Relaxed structures: F-43m BeTe(100) on Fm-3m NaCl(100)

2 cells of BeTe(100) on 2 of NaCl(100), with [001] along [001]; the film is strained by −1.7% and −1.7% in the plane and +1.5% along its normal. The learned potential PET-MAD placed the film on the substrate, for up to three pairs of terminations. DFT then relaxed up to 6 Å on each side of the interface, with the rest of the substrate held and the rest of the film rigid, and the same atoms of each slab alone.

The interface (14 Be, 14 Cl, 14 Na and 14 Te atoms), relaxed in r2SCAN+rVV10:
56
Lattice="3.9255 3.9255 0 -3.9255 3.9255 0 0 0 50.4" pbc="T T F"
Cl -1.96 1.96 6.649
Cl -1.96 5.886 6.649
Na -3.922 3.925 6.755
Na 0.003 3.925 6.755
Na -1.952 1.968 9.463
Cl -3.923 3.925 9.494
Cl 0.002 3.925 9.494
Na -1.952 5.893 9.463
Na 0 0 12.261
Cl -1.963 1.963 12.261
Cl 1.963 1.963 12.261
Na 0 3.926 12.261
Cl 0 0 15.037
Na -1.963 1.963 15.037
Na 1.963 1.963 15.037
Cl 0 3.926 15.037
Na 0 0 17.813
Cl -1.963 1.963 17.813
Cl 1.963 1.963 17.813
Na 0 3.926 17.813
Na -1.924 1.965 20.58
Na 1.938 1.965 20.572
Cl 0.004 3.958 20.611
Cl 0.004 7.823 20.611
Cl 1.86 1.966 23.226
Na 0.004 4.045 23.434
Na 0.003 7.74 23.434
Cl -1.86 1.967 23.687
Be -1.026 1.968 25.633
Te 3.343 3.809 26.488
Te -0.582 4.051 26.488
Be 1.362 3.897 27.942
Be -2.563 3.963 27.942
Te 1.377 1.967 29.385
Te 1.38 5.893 29.352
Be -0.592 1.967 30.794
Be -0.576 5.893 30.791
Te -0.585 3.93 32.219
Te 3.341 3.93 32.219
Be -2.547 3.93 33.651
Be 1.378 3.93 33.651
Te 1.378 1.967 35.083
Te 1.378 5.893 35.083
Be -0.585 1.967 36.515
Be -0.585 5.893 36.515
Te -0.585 3.93 37.947
Te 3.341 3.93 37.947
Be -2.547 3.93 39.379
Be 1.378 3.93 39.379
Te 1.377 1.981 40.772
Te 1.379 5.865 40.838
Be -0.515 2.023 42.317
Be -0.657 5.953 42.316
Be 1.379 4.379 43.025
Te -0.725 3.99 43.76
Te 3.484 3.987 43.765

The strained slab of F-43m BeTe(100) alone (14 Be and 14 Te atoms), relaxed in r2SCAN+rVV10:
28
Lattice="3.9255 3.9255 0 -3.9255 3.9255 0 0 0 30.72" pbc="T T F"
Te 3.41 3.777 6.681
Te -0.515 4.084 6.682
Be -0.131 1.968 7.309
Be -2.483 3.873 8.146
Be 1.443 3.989 8.147
Te 1.381 1.968 9.625
Te 1.413 5.894 9.662
Be -0.57 1.968 11.073
Be -0.544 5.893 11.065
Te -0.575 3.931 12.492
Te 3.35 3.93 12.492
Be -2.538 3.931 13.923
Be 1.387 3.931 13.923
Te 1.387 1.968 15.355
Te 1.387 5.893 15.355
Be -0.576 1.968 16.787
Be -0.575 5.893 16.787
Te -0.575 3.931 18.219
Te 3.35 3.93 18.219
Be -2.538 3.931 19.651
Be 1.387 3.931 19.651
Te 1.387 1.982 21.044
Te 1.388 5.865 21.11
Be -0.506 2.023 22.589
Be -0.648 5.953 22.588
Be 1.388 4.379 23.297
Te -0.716 3.99 24.032
Te 3.493 3.987 24.037

The interface (14 Be, 14 Cl, 14 Na and 14 Te atoms), relaxed in r2SCAN+rVV10:
56
Lattice="3.9255 3.9255 0 -3.9255 3.9255 0 0 0 53.76" pbc="T T F"
Cl -1.96 1.96 6.727
Cl -1.96 5.886 6.727
Na -3.922 3.925 6.833
Na 0.003 3.925 6.833
Na -1.952 1.968 9.541
Na -1.952 5.893 9.541
Cl -3.923 3.925 9.572
Cl 0.002 3.925 9.572
Na 0 0 12.339
Cl -1.963 1.963 12.339
Cl 1.963 1.963 12.339
Na 0 3.926 12.339
Cl 0 0 15.115
Na -1.963 1.963 15.115
Na 1.963 1.963 15.115
Cl 0 3.926 15.115
Na 0 0 17.891
Cl -1.963 1.963 17.891
Cl 1.963 1.963 17.891
Na 0 3.926 17.891
Na 1.953 1.957 20.681
Cl -0.002 3.926 20.671
Na 1.966 5.883 20.68
Cl -0.003 7.84 20.67
Na -0.003 3.923 23.417
Na -0.003 7.824 23.413
Cl -1.942 1.951 23.483
Cl 1.937 1.951 23.485
Te 0.005 5.681 26.631
Be -1.445 5.646 28.385
Be 1.454 5.646 28.386
Te -1.956 3.683 29.683
Te 1.965 3.682 29.682
Be 0.004 3.657 31.129
Be 0.004 7.634 31.126
Te 0.003 5.646 32.537
Te 0.003 1.719 32.561
Be -1.96 5.645 33.973
Be 1.966 5.645 33.973
Te -1.96 3.683 35.405
Te 1.966 3.683 35.405
Be 0.003 3.683 36.836
Be 0.003 7.608 36.836
Te 0.003 1.72 38.268
Te 0.003 5.645 38.268
Be -1.96 5.645 39.7
Be 1.966 5.645 39.7
Te -1.96 3.683 41.132
Te 1.966 3.683 41.132
Be 0.031 3.683 42.558
Be -0.027 7.609 42.557
Te 0.002 1.719 44.004
Te 0.001 5.647 44
Be -1.965 2.253 45.278
Be -1.961 5.109 45.28
Te -1.968 3.679 47.05

The strained slab of F-43m BeTe(100) alone (14 Be and 14 Te atoms), relaxed in r2SCAN+rVV10:
28
Lattice="3.9255 3.9255 0 -3.9255 3.9255 0 0 0 33.6" pbc="T T F"
Te 0.001 5.639 6.581
Be -1.44 5.641 8.34
Be 1.442 5.641 8.341
Te -1.962 3.678 9.639
Te 1.964 3.678 9.638
Be 0.001 3.651 11.087
Be 0 7.629 11.087
Te 0 1.714 12.518
Te 0 5.639 12.495
Be -1.963 5.639 13.929
Be 1.963 5.639 13.929
Te -1.963 3.676 15.361
Te 1.963 3.676 15.361
Be 0 3.676 16.793
Be 0 7.601 16.793
Te 0 1.713 18.225
Te 0 5.639 18.225
Be -1.963 5.639 19.657
Be 1.963 5.639 19.657
Te -1.963 3.676 21.088
Te 1.963 3.676 21.088
Be 0.028 3.676 22.514
Be -0.03 7.603 22.514
Te -0.001 1.713 23.961
Te -0.001 5.64 23.957
Be -1.968 2.246 25.235
Be -1.964 5.102 25.237
Te -1.971 3.672 27.006
